Relaxed structures from a DFT study of these cases:
- HfCl4 adsorbed on a full inhibitor layer of acetic acid (bound by AcOH → C2H3O2* + H*; 3.2 per nm²) on bare C54-TiSi2(001)
- the reaction HfCl4 → HfCl3* + Cl* at a full inhibitor layer of acetic acid (bound by AcOH → C2H3O2* + H*; 3.2 per nm²) on bare C54-TiSi2(001)
- HfCl4 adsorbed on a full inhibitor layer of acetic acid (bound by AcOH → C2H3O2* + H*; 3.2 per nm²), less one molecule per cell, on bare C54-TiSi2(001)

They can include metastable forms and reference structures, such as a clean host or a free molecule. Learned potentials proposed many of the starting structures, and made any amorphous part.

A slab (C10Cl4H20HfO10Si64Ti32), relaxed in r2SCAN+rVV10 with the first 48 atoms held:
141
Lattice="12.5473 0 0 -1.763 12.492 0 0 0 25" pbc="T T F"
Si 4.962 0.254 6
Ti 2.242 0.781 6
Si 12.07 1.307 6
Si 9.447 1.816 6
Ti 6.727 2.342 6
Si 4.008 2.869 6
Si 1.384 3.377 6
Ti 11.212 3.904 6
Si 8.493 4.43 6
Si 5.869 4.939 6
Ti 3.15 5.465 6
Si 0.43 5.992 6
Si 10.354 6.5 6
Ti 7.634 7.027 6
Si 4.915 7.553 6
Si 2.292 8.062 6
Ti -0.428 8.588 6
Si 9.4 9.115 6
Si 6.776 9.623 6
Ti 4.057 10.15 6
Si 1.338 10.676 6
Si -1.286 11.184 6
Ti 8.542 11.711 6
Si 5.822 12.238 6
Ti 0 0 8.127
Si 9.828 0.527 8.127
Si 7.204 1.035 8.127
Ti 4.485 1.562 8.127
Si 1.765 2.088 8.127
Si 11.689 2.596 8.127
Ti 8.97 3.123 8.127
Si 6.25 3.65 8.127
Si 3.627 4.158 8.127
Ti 0.907 4.684 8.127
Si 10.735 5.211 8.127
Si 8.112 5.719 8.127
Ti 5.392 6.246 8.127
Si 2.673 6.773 8.127
Si 0.049 7.281 8.127
Ti 9.877 7.808 8.127
Si 7.158 8.334 8.127
Si 4.534 8.842 8.127
Ti 1.815 9.369 8.127
Si -0.905 9.896 8.127
Si 9.019 10.404 8.127
Ti 6.299 10.931 8.127
Si 3.58 11.457 8.127
Si 0.956 11.965 8.127
Ti 10.759 1.55 10.242
Si 9.879 4.137 10.225
Ti 7.156 4.707 10.248
Ti 3.596 7.831 10.249
Si 5.403 9.932 10.248
Si 9.801 11.468 10.235
Si 7.197 12.015 10.245
Si 3.534 0.512 10.335
Si 0.942 0.981 10.311
Si 8.033 2.108 10.252
Si 5.442 2.621 10.259
Ti 2.694 3.122 10.272
Si -0.065 3.642 10.256
Si 4.425 5.279 10.317
Si 1.845 5.73 10.317
Ti 11.64 6.205 10.313
Si 8.936 6.745 10.254
Si 6.321 7.314 10.25
Si 0.845 8.358 10.307
Si 10.846 8.831 10.331
Si 2.808 10.397 10.273
Ti 0.032 10.905 10.316
Ti 6.282 0.046 10.36
Ti 8.068 9.349 10.362
Si 3.408 1.85 12.348
Si 10.354 2.877 12.278
Si 7.573 3.389 12.316
Si 10.858 7.464 12.346
Si 7.524 10.92 12.329
Si 11.189 0.275 12.394
Ti 0.404 2.312 12.383
Ti 4.932 3.958 12.382
Si 1.938 4.403 12.354
Ti 9.366 5.384 12.371
Si 6.705 6.02 12.383
Si 4.345 6.804 12.425
Ti 5.946 8.693 12.439
Si 3.32 9.222 12.367
Si 0.92 9.706 12.415
Si -0.811 12.024 12.368
Ti 8.586 0.889 12.499
Si 5.851 1.509 12.529
Si -0.596 4.791 12.5
Ti 1.212 6.985 12.491
Ti 10.066 10.117 12.455
Si 5.084 11.133 12.458
Ti 2.49 11.743 12.53
Si 8.508 7.834 12.57
H 11.75 1.379 13.511
O 2.101 1.6 13.466
H 8.326 4.237 13.468
O 3.249 4.625 13.492
H 6.141 4.96 13.527
O -0.439 7.726 13.506
H 9.682 2.029 13.571
H 10.909 5.303 13.665
O 4.288 11.723 13.919
C 1.903 0.158 13.957
C 3.409 6.055 13.969
C -0.185 9.16 13.959
O 11.161 9.793 13.972
O 1.362 12.065 14.041
O 2.164 6.597 14.076
C 6.331 0.61 14.234
O 8.52 8.234 14.35
O 7.75 0.747 14.409
O 6.353 8.718 14.45
C 7.449 8.519 15.02
C 1.226 0.242 15.295
H 4.521 0.78 15.346
H 0.329 0.855 15.267
H 5.046 5.485 15.277
C 4.099 6.024 15.308
H 1.335 8.446 15.305
C 0.45 9.08 15.32
C 5.582 0.976 15.486
H 4.291 7.05 15.625
H 0.738 10.082 15.636
H -0.826 11.735 15.616
Cl 8.482 11.821 15.55
H 5.734 2.026 15.726
Hf 9.038 1.436 15.898
Cl 7.839 3.537 15.934
H 1.928 0.669 16.017
H 3.433 5.546 16.031
H -0.277 8.669 16.025
Cl 11.085 2.633 16.078
H 5.939 0.364 16.32
C 7.573 8.55 16.498
H 8.469 9.102 16.778
H 7.691 7.521 16.852
H 6.691 8.998 16.947
Cl 8.318 0.781 18.012

A slab (C10Cl4H20HfO10Si64Ti32), relaxed in r2SCAN+rVV10 with the first 48 atoms held:
141
Lattice="12.5473 0 0 -1.763 12.492 0 0 0 25" pbc="T T F"
Si 4.962 0.254 6
Ti 2.242 0.781 6
Si 12.07 1.307 6
Si 9.447 1.816 6
Ti 6.727 2.342 6
Si 4.008 2.869 6
Si 1.384 3.377 6
Ti 11.212 3.904 6
Si 8.493 4.43 6
Si 5.869 4.939 6
Ti 3.15 5.465 6
Si 0.43 5.992 6
Si 10.354 6.5 6
Ti 7.634 7.027 6
Si 4.915 7.553 6
Si 2.292 8.062 6
Ti -0.428 8.588 6
Si 9.4 9.115 6
Si 6.776 9.623 6
Ti 4.057 10.15 6
Si 1.338 10.676 6
Si -1.286 11.184 6
Ti 8.542 11.711 6
Si 5.822 12.238 6
Ti 0 0 8.127
Si 9.828 0.527 8.127
Si 7.204 1.035 8.127
Ti 4.485 1.562 8.127
Si 1.765 2.088 8.127
Si 11.689 2.596 8.127
Ti 8.97 3.123 8.127
Si 6.25 3.65 8.127
Si 3.627 4.158 8.127
Ti 0.907 4.684 8.127
Si 10.735 5.211 8.127
Si 8.112 5.719 8.127
Ti 5.392 6.246 8.127
Si 2.673 6.773 8.127
Si 0.049 7.281 8.127
Ti 9.877 7.808 8.127
Si 7.158 8.334 8.127
Si 4.534 8.842 8.127
Ti 1.815 9.369 8.127
Si -0.905 9.896 8.127
Si 9.019 10.404 8.127
Ti 6.299 10.931 8.127
Si 3.58 11.457 8.127
Si 0.956 11.965 8.127
Ti 10.762 1.55 10.242
Si 9.873 4.141 10.237
Si 8.922 6.748 10.25
Ti 3.573 7.832 10.242
Si 5.402 9.91 10.242
Si 9.805 11.473 10.23
Si 3.535 0.51 10.328
Si 0.948 1.005 10.336
Si 8.045 2.097 10.269
Si 5.449 2.617 10.254
Ti 2.695 3.119 10.274
Si -0.057 3.634 10.259
Ti 7.153 4.706 10.252
Si 4.427 5.281 10.317
Si 1.83 5.748 10.288
Ti 11.644 6.225 10.296
Si 6.307 7.318 10.25
Si 0.852 8.35 10.331
Si 10.839 8.843 10.324
Si 2.818 10.389 10.284
Ti 0.028 10.917 10.308
Si 7.202 12 10.251
Ti 6.285 0.029 10.355
Ti 8.072 9.342 10.361
Si 3.422 1.848 12.341
Si 10.394 2.882 12.29
Si 7.554 3.4 12.333
Si 1.97 4.419 12.315
Si 7.48 10.862 12.326
Si 11.216 0.285 12.399
Ti 4.934 3.951 12.375
Si -0.58 4.853 12.421
Ti 9.376 5.41 12.368
Si 6.658 6.046 12.356
Si 10.899 7.474 12.36
Ti 5.898 8.651 12.446
Si 3.272 9.184 12.414
Si 0.901 9.732 12.384
Ti 10.087 10.139 12.443
Si -0.783 12.043 12.369
Ti 8.599 0.862 12.532
Si 5.848 1.503 12.521
Ti 0.413 2.388 12.479
Si 4.173 6.848 12.451
Ti 1.316 6.97 12.495
Si 8.509 7.849 12.55
Si 5.02 11.063 12.452
Ti 2.498 11.766 12.546
H 11.741 1.345 13.536
O 2.153 1.598 13.483
H 9.663 2.199 13.502
H 8.323 4.227 13.506
O 3.261 4.589 13.548
H 6.127 4.949 13.497
O -0.381 7.741 13.513
H 10.894 5.36 13.602
C -0.168 9.198 13.932
O 4.25 11.7 13.901
C 1.933 0.182 13.96
C 3.315 5.964 14.04
O 11.157 9.792 13.974
O 1.391 12.077 14.064
C 6.416 0.593 14.19
O 7.798 0.653 14.236
O 8.516 8.274 14.329
O 1.988 6.303 14.434
O 6.327 8.657 14.465
Cl 0.267 3.526 14.992
H 5.252 5.812 14.986
C 7.449 8.548 15.006
H 0.295 0.786 15.243
C 4.224 6.056 15.242
H 1.451 8.632 15.221
C 1.237 0.246 15.294
C 0.517 9.187 15.264
H 4.712 0.927 15.46
C 5.796 1.027 15.491
H 0.765 10.209 15.548
H 4.188 7.07 15.637
H -0.728 11.724 15.635
H 6.061 2.07 15.679
H 1.89 0.751 16.01
H 3.903 5.353 16.021
H -0.137 8.745 16.017
Hf 1.15 5.574 16.214
H 6.194 0.415 16.304
C 7.626 8.74 16.47
H 8.211 9.649 16.631
Cl 11.475 6.134 16.651
H 8.207 7.914 16.881
H 6.664 8.831 16.965
Cl 2.059 7.308 17.544
Cl 2.149 3.966 17.6

A slab (C10H20O10Si64Ti32), relaxed in r2SCAN+rVV10 with the first 48 atoms held:
136
Lattice="12.5473 0 0 -1.763 12.492 0 0 0 25" pbc="T T F"
Si 4.962 0.254 6
Ti 2.242 0.781 6
Si 12.07 1.307 6
Si 9.447 1.816 6
Ti 6.727 2.342 6
Si 4.008 2.869 6
Si 1.384 3.377 6
Ti 11.212 3.904 6
Si 8.493 4.43 6
Si 5.869 4.939 6
Ti 3.15 5.465 6
Si 0.43 5.992 6
Si 10.354 6.5 6
Ti 7.634 7.027 6
Si 4.915 7.553 6
Si 2.292 8.062 6
Ti -0.428 8.588 6
Si 9.4 9.115 6
Si 6.776 9.623 6
Ti 4.057 10.15 6
Si 1.338 10.676 6
Si -1.286 11.184 6
Ti 8.542 11.711 6
Si 5.822 12.238 6
Ti 0 0 8.127
Si 9.828 0.527 8.127
Si 7.204 1.035 8.127
Ti 4.485 1.562 8.127
Si 1.765 2.088 8.127
Si 11.689 2.596 8.127
Ti 8.97 3.123 8.127
Si 6.25 3.65 8.127
Si 3.627 4.158 8.127
Ti 0.907 4.684 8.127
Si 10.735 5.211 8.127
Si 8.112 5.719 8.127
Ti 5.392 6.246 8.127
Si 2.673 6.773 8.127
Si 0.049 7.281 8.127
Ti 9.877 7.808 8.127
Si 7.158 8.334 8.127
Si 4.534 8.842 8.127
Ti 1.815 9.369 8.127
Si -0.905 9.896 8.127
Si 9.019 10.404 8.127
Ti 6.299 10.931 8.127
Si 3.58 11.457 8.127
Si 0.956 11.965 8.127
Ti 10.769 1.548 10.244
Si -0.065 3.648 10.249
Si 9.875 4.133 10.232
Si 6.319 7.31 10.247
Ti 3.587 7.828 10.248
Si 5.403 9.919 10.238
Si 9.805 11.471 10.245
Si 7.202 12.005 10.247
Si 3.539 0.511 10.333
Si 0.948 0.986 10.301
Si 8.05 2.096 10.272
Si 5.449 2.62 10.256
Ti 2.695 3.127 10.268
Ti 7.159 4.703 10.254
Si 4.427 5.277 10.314
Si 1.842 5.736 10.313
Ti 11.637 6.206 10.316
Si 8.936 6.744 10.251
Si 0.84 8.361 10.303
Si 10.841 8.837 10.33
Si 2.808 10.398 10.279
Ti 0.033 10.911 10.32
Ti 6.283 0.036 10.355
Ti 8.069 9.339 10.355
Si 3.403 1.858 12.342
Si 10.403 2.881 12.294
Si 7.549 3.392 12.33
Si 1.95 4.413 12.345
Si 10.858 7.474 12.35
Si 7.489 10.87 12.317
Si 11.222 0.288 12.398
Ti 0.431 2.324 12.362
Ti 4.928 3.954 12.38
Ti 9.37 5.391 12.369
Si 6.689 6.031 12.375
Si 4.32 6.805 12.425
Ti 5.929 8.68 12.427
Si 3.299 9.205 12.371
Si 0.911 9.711 12.422
Ti 10.078 10.127 12.448
Si -0.791 12.041 12.376
Ti 8.612 0.859 12.534
Si 5.842 1.508 12.52
Si -0.589 4.796 12.495
Ti 1.223 6.997 12.486
Si 5.021 11.085 12.45
Ti 2.476 11.759 12.549
Si 8.501 7.836 12.555
H 11.748 1.49 13.512
O 2.107 1.625 13.484
H 9.676 2.196 13.507
H 8.327 4.205 13.508
O 3.247 4.626 13.502
H 6.127 4.947 13.525
O -0.442 7.738 13.515
H 10.895 5.315 13.666
O 4.245 11.707 13.903
C 1.917 0.187 13.968
C 3.387 6.057 13.973
C -0.193 9.171 13.965
O 11.152 9.807 13.995
O 2.135 6.578 14.099
O 1.379 12.107 14.093
C 6.406 0.602 14.189
O 7.788 0.669 14.234
O 8.508 8.285 14.343
O 6.324 8.709 14.46
C 7.443 8.596 15.003
H 0.295 0.868 15.225
C 1.204 0.273 15.293
H 5.067 5.561 15.251
C 4.091 6.042 15.306
H 1.334 8.45 15.299
C 0.455 9.092 15.321
H 4.704 0.913 15.464
C 5.787 1.031 15.493
H 4.224 7.072 15.638
H 0.757 10.093 15.629
H -0.826 11.761 15.621
H 6.038 2.078 15.676
H 1.88 0.726 16.024
H 3.461 5.511 16.024
H -0.268 8.688 16.035
H 6.198 0.424 16.304
C 7.617 8.838 16.462
H 8.267 9.706 16.593
H 8.124 7.988 16.918
H 6.658 9.02 16.937

A slab (C10Cl4H20HfO10Si64Ti32), relaxed in r2SCAN+rVV10 with the first 48 atoms held:
141
Lattice="12.5473 0 0 -1.763 12.492 0 0 0 25" pbc="T T F"
Si 4.962 0.254 6
Ti 2.242 0.781 6
Si 12.07 1.307 6
Si 9.447 1.816 6
Ti 6.727 2.342 6
Si 4.008 2.869 6
Si 1.384 3.377 6
Ti 11.212 3.904 6
Si 8.493 4.43 6
Si 5.869 4.939 6
Ti 3.15 5.465 6
Si 0.43 5.992 6
Si 10.354 6.5 6
Ti 7.634 7.027 6
Si 4.915 7.553 6
Si 2.292 8.062 6
Ti -0.428 8.588 6
Si 9.4 9.115 6
Si 6.776 9.623 6
Ti 4.057 10.15 6
Si 1.338 10.676 6
Si -1.286 11.184 6
Ti 8.542 11.711 6
Si 5.822 12.238 6
Ti 0 0 8.127
Si 9.828 0.527 8.127
Si 7.204 1.035 8.127
Ti 4.485 1.562 8.127
Si 1.765 2.088 8.127
Si 11.689 2.596 8.127
Ti 8.97 3.123 8.127
Si 6.25 3.65 8.127
Si 3.627 4.158 8.127
Ti 0.907 4.684 8.127
Si 10.735 5.211 8.127
Si 8.112 5.719 8.127
Ti 5.392 6.246 8.127
Si 2.673 6.773 8.127
Si 0.049 7.281 8.127
Ti 9.877 7.808 8.127
Si 7.158 8.334 8.127
Si 4.534 8.842 8.127
Ti 1.815 9.369 8.127
Si -0.905 9.896 8.127
Si 9.019 10.404 8.127
Ti 6.299 10.931 8.127
Si 3.58 11.457 8.127
Si 0.956 11.965 8.127
Si 8.047 2.102 10.245
Si 5.441 2.614 10.246
Si 9.84 4.2 10.25
Ti 3.589 7.83 10.246
Si 5.41 9.925 10.246
Si 9.812 11.464 10.243
Si 7.202 12.002 10.245
Ti 6.278 0.037 10.347
Si 3.541 0.5 10.326
Si 0.949 0.966 10.306
Ti 10.755 1.557 10.27
Ti 2.695 3.114 10.262
Si -0.069 3.64 10.255
Ti 7.148 4.715 10.254
Si 4.436 5.28 10.304
Si 1.865 5.731 10.3
Ti 11.654 6.197 10.338
Si 8.946 6.728 10.274
Si 6.329 7.316 10.252
Si 0.843 8.358 10.292
Si 10.832 8.812 10.338
Ti 8.077 9.346 10.348
Si 2.812 10.395 10.266
Ti 0.033 10.906 10.311
Si 3.417 1.839 12.333
Si 10.419 2.993 12.26
Si 7.5 3.338 12.29
Si 1.974 4.385 12.321
Si 7.518 10.887 12.317
Si 11.2 0.285 12.433
Ti 0.453 2.311 12.36
Ti 4.916 3.953 12.362
Si 6.645 6.036 12.369
Si 4.301 6.826 12.429
Si 10.885 7.458 12.363
Ti 5.931 8.684 12.444
Si 3.32 9.221 12.368
Si 0.924 9.721 12.406
Si 5.083 11.138 12.442
Si -0.809 12.012 12.374
Ti 8.629 0.893 12.466
Si 5.861 1.492 12.506
Ti 1.292 7.033 12.474
Si 8.519 7.877 12.51
Ti 10.069 10.104 12.456
Ti 2.498 11.745 12.515
Si -0.448 4.812 12.602
Ti 9.267 5.383 12.563
H 11.796 1.398 13.508
O 2.122 1.593 13.465
H 8.225 4.016 13.475
O 3.258 4.626 13.486
H 6.102 4.929 13.509
O -0.396 7.76 13.486
H 9.7 1.963 13.603
O 4.313 11.729 13.93
C 1.928 0.152 13.954
H -0.531 5.205 14.041
C 3.378 6.059 13.973
C -0.163 9.187 13.956
O -1.368 9.814 13.978
O 1.39 12.066 14.043
O 2.121 6.56 14.113
C 6.351 0.608 14.213
O 8.53 8.438 14.257
O 7.786 0.743 14.384
O 6.329 8.658 14.466
Cl 9.354 5.557 14.89
C 7.465 8.536 14.98
H 5.074 5.571 15.236
C 1.257 0.237 15.296
H 0.37 0.864 15.269
H 4.553 0.911 15.299
C 4.094 6.042 15.299
H 1.362 8.468 15.293
C 0.474 9.098 15.316
C 5.623 1.041 15.452
Hf 9.389 1.229 15.538
H 4.222 7.071 15.636
H 0.757 10.097 15.644
H -0.801 11.73 15.615
H 5.835 2.09 15.663
Cl 11.165 2.737 15.887
H 1.964 0.656 16.016
H 3.471 5.503 16.018
H -0.25 8.67 16.014
Cl 8.551 11.643 16.012
H 5.933 0.439 16.308
C 7.631 8.425 16.451
H 7.546 7.361 16.697
H 8.62 8.756 16.753
H 6.848 8.973 16.969
Cl 8.17 1.854 17.42

A slab (C10Cl4H20HfO10Si64Ti32), relaxed in r2SCAN+rVV10 with the first 48 atoms held:
141
Lattice="12.5473 0 0 -1.763 12.492 0 0 0 25" pbc="T T F"
Si 4.962 0.254 6
Ti 2.242 0.781 6
Si 12.07 1.307 6
Si 9.447 1.816 6
Ti 6.727 2.342 6
Si 4.008 2.869 6
Si 1.384 3.377 6
Ti 11.212 3.904 6
Si 8.493 4.43 6
Si 5.869 4.939 6
Ti 3.15 5.465 6
Si 0.43 5.992 6
Si 10.354 6.5 6
Ti 7.634 7.027 6
Si 4.915 7.553 6
Si 2.292 8.062 6
Ti -0.428 8.588 6
Si 9.4 9.115 6
Si 6.776 9.623 6
Ti 4.057 10.15 6
Si 1.338 10.676 6
Si -1.286 11.184 6
Ti 8.542 11.711 6
Si 5.822 12.238 6
Ti 0 0 8.127
Si 9.828 0.527 8.127
Si 7.204 1.035 8.127
Ti 4.485 1.562 8.127
Si 1.765 2.088 8.127
Si 11.689 2.596 8.127
Ti 8.97 3.123 8.127
Si 6.25 3.65 8.127
Si 3.627 4.158 8.127
Ti 0.907 4.684 8.127
Si 10.735 5.211 8.127
Si 8.112 5.719 8.127
Ti 5.392 6.246 8.127
Si 2.673 6.773 8.127
Si 0.049 7.281 8.127
Ti 9.877 7.808 8.127
Si 7.158 8.334 8.127
Si 4.534 8.842 8.127
Ti 1.815 9.369 8.127
Si -0.905 9.896 8.127
Si 9.019 10.404 8.127
Ti 6.299 10.931 8.127
Si 3.58 11.457 8.127
Si 0.956 11.965 8.127
Si 8.045 2.1 10.246
Si 5.44 2.613 10.246
Si 9.838 4.204 10.245
Ti 3.59 7.828 10.245
Si 5.41 9.926 10.247
Si 9.812 11.462 10.241
Si 7.202 12.002 10.248
Ti 6.277 0.036 10.347
Si 3.541 0.5 10.326
Si 0.949 0.965 10.306
Ti 10.756 1.556 10.269
Ti 2.695 3.113 10.263
Si -0.068 3.639 10.254
Ti 7.147 4.715 10.255
Si 4.438 5.279 10.306
Si 1.866 5.73 10.299
Ti 11.654 6.197 10.337
Si 8.944 6.73 10.274
Si 6.328 7.317 10.252
Si 0.844 8.356 10.293
Si 10.833 8.809 10.337
Si 2.814 10.394 10.266
Ti 0.035 10.903 10.31
Ti 8.077 9.347 10.35
Si 3.413 1.837 12.335
Si 10.415 3 12.25
Si 7.503 3.337 12.292
Si 1.976 4.383 12.322
Si 7.516 10.889 12.321
Si 11.206 0.281 12.427
Ti 0.452 2.311 12.361
Ti 4.915 3.95 12.362
Si 6.646 6.038 12.371
Si 4.298 6.827 12.432
Si 10.886 7.457 12.362
Ti 5.93 8.685 12.445
Si 3.325 9.22 12.369
Si 0.93 9.716 12.406
Si 5.082 11.142 12.443
Si -0.801 12.006 12.369
Ti 8.632 0.898 12.475
Si 5.855 1.492 12.505
Ti 1.295 7.031 12.475
Si 8.52 7.882 12.509
Ti 10.075 10.104 12.452
Ti 2.495 11.743 12.515
Si -0.447 4.811 12.598
Ti 9.265 5.384 12.563
H 11.805 1.38 13.503
O 2.117 1.589 13.469
H 8.209 4.029 13.483
O 3.259 4.621 13.487
H 6.095 4.937 13.507
O -0.394 7.758 13.486
H 9.71 1.94 13.623
O 4.316 11.728 13.931
C 1.925 0.145 13.953
H -0.523 5.205 14.037
C 3.377 6.054 13.975
C -0.16 9.184 13.955
O -1.364 9.812 13.974
O 1.39 12.063 14.045
O 2.118 6.552 14.116
C 6.338 0.611 14.214
O 8.535 8.442 14.254
O 7.771 0.767 14.379
O 6.334 8.657 14.468
Cl 9.371 5.555 14.889
C 7.471 8.541 14.979
H 5.077 5.576 15.236
C 1.246 0.22 15.291
H 0.342 0.821 15.259
H 4.543 0.841 15.319
C 4.092 6.038 15.301
H 1.359 8.459 15.296
C 0.475 9.094 15.316
C 5.606 1.028 15.455
Hf 9.335 1.345 15.554
H 4.21 7.067 15.643
H 0.762 10.092 15.643
H -0.785 11.707 15.614
H 5.768 2.088 15.65
Cl 11.223 2.73 15.856
H 1.938 0.662 16.013
H 3.475 5.49 16.017
H -0.253 8.671 16.014
Cl 8.38 11.755 16.197
H 5.958 0.454 16.316
C 7.647 8.44 16.449
H 7.642 7.372 16.693
H 8.615 8.837 16.746
H 6.833 8.934 16.972
Cl 8.081 2.259 17.286

A slab (C8Cl4H16HfO8Si64Ti32), relaxed in r2SCAN+rVV10 with the first 48 atoms held:
133
Lattice="12.5473 0 0 -1.763 12.492 0 0 0 25" pbc="T T F"
Si 4.962 0.254 6
Ti 2.242 0.781 6
Si 12.07 1.307 6
Si 9.447 1.816 6
Ti 6.727 2.342 6
Si 4.008 2.869 6
Si 1.384 3.377 6
Ti 11.212 3.904 6
Si 8.493 4.43 6
Si 5.869 4.939 6
Ti 3.15 5.465 6
Si 0.43 5.992 6
Si 10.354 6.5 6
Ti 7.634 7.027 6
Si 4.915 7.553 6
Si 2.292 8.062 6
Ti -0.428 8.588 6
Si 9.4 9.115 6
Si 6.776 9.623 6
Ti 4.057 10.15 6
Si 1.338 10.676 6
Si -1.286 11.184 6
Ti 8.542 11.711 6
Si 5.822 12.238 6
Ti 0 0 8.127
Si 9.828 0.527 8.127
Si 7.204 1.035 8.127
Ti 4.485 1.562 8.127
Si 1.765 2.088 8.127
Si 11.689 2.596 8.127
Ti 8.97 3.123 8.127
Si 6.25 3.65 8.127
Si 3.627 4.158 8.127
Ti 0.907 4.684 8.127
Si 10.735 5.211 8.127
Si 8.112 5.719 8.127
Ti 5.392 6.246 8.127
Si 2.673 6.773 8.127
Si 0.049 7.281 8.127
Ti 9.877 7.808 8.127
Si 7.158 8.334 8.127
Si 4.534 8.842 8.127
Ti 1.815 9.369 8.127
Si -0.905 9.896 8.127
Si 9.019 10.404 8.127
Ti 6.299 10.931 8.127
Si 3.58 11.457 8.127
Si 0.956 11.965 8.127
Si 5.422 2.618 10.24
Si -0.038 3.648 10.24
Ti 3.583 7.831 10.248
Si 5.416 9.898 10.244
Ti 6.257 0.03 10.272
Si 3.538 0.513 10.304
Si 0.925 0.983 10.29
Ti 10.761 1.575 10.271
Si 8.058 2.086 10.255
Ti 2.681 3.136 10.254
Si 9.866 4.18 10.256
Ti 7.159 4.696 10.288
Si 4.45 5.285 10.326
Si 1.884 5.735 10.297
Ti 11.662 6.193 10.339
Si 8.943 6.727 10.277
Si 6.334 7.305 10.261
Si 0.837 8.36 10.292
Si 10.842 8.811 10.342
Ti 8.082 9.337 10.343
Si 2.798 10.383 10.267
Ti 0.034 10.923 10.336
Si 9.807 11.474 10.26
Si 7.159 12.032 10.254
Si 3.358 1.866 12.294
Ti 0.473 2.324 12.315
Si 10.41 2.996 12.327
Si 7.56 3.282 12.322
Si 2.013 4.392 12.316
Si 7.56 10.901 12.304
Si 5.078 11.095 12.307
Si 11.167 0.196 12.359
Si 5.767 1.483 12.359
Ti 4.941 3.94 12.377
Si 6.667 6.042 12.399
Si 4.287 6.85 12.449
Si 10.889 7.454 12.364
Si 3.291 9.199 12.397
Si 0.918 9.729 12.407
Si -0.829 12.056 12.412
Ti 8.555 0.9 12.538
Ti 9.311 5.38 12.523
Ti 1.319 7.046 12.477
Si 8.519 7.867 12.521
Ti 5.94 8.677 12.468
Ti 10.073 10.077 12.471
Ti 2.513 11.787 12.465
Si -0.371 4.797 12.582
O 2.124 1.612 13.467
H 9.889 1.856 13.51
H 8.013 4.422 13.498
O 3.277 4.624 13.496
H 6.046 5.026 13.52
O -0.393 7.764 13.489
C 1.955 0.164 13.967
H -0.442 5.201 14.019
C 3.37 6.058 13.989
C -0.158 9.185 13.961
O -1.364 9.817 13.991
O 1.421 12.082 14.006
O 2.101 6.531 14.13
O 8.562 8.43 14.275
O 6.368 8.735 14.473
Hf 8.929 3.135 14.769
Cl 8.093 0.685 14.937
Cl 9.642 5.561 15.008
C 7.511 8.675 14.983
C 1.295 0.273 15.311
H 0.364 0.839 15.252
H 5.074 5.607 15.263
C 4.085 6.058 15.315
H 1.37 8.461 15.293
C 0.484 9.092 15.319
H 0.769 10.09 15.65
H 4.184 7.091 15.651
H -0.701 11.767 15.68
H 1.973 0.773 16.006
Cl 10.903 2.56 15.974
H 3.473 5.505 16.032
H -0.237 8.663 16.02
Cl 6.993 3.641 16.062
C 7.718 8.86 16.442
H 8.614 9.454 16.615
H 7.892 7.873 16.882
H 6.846 9.315 16.901
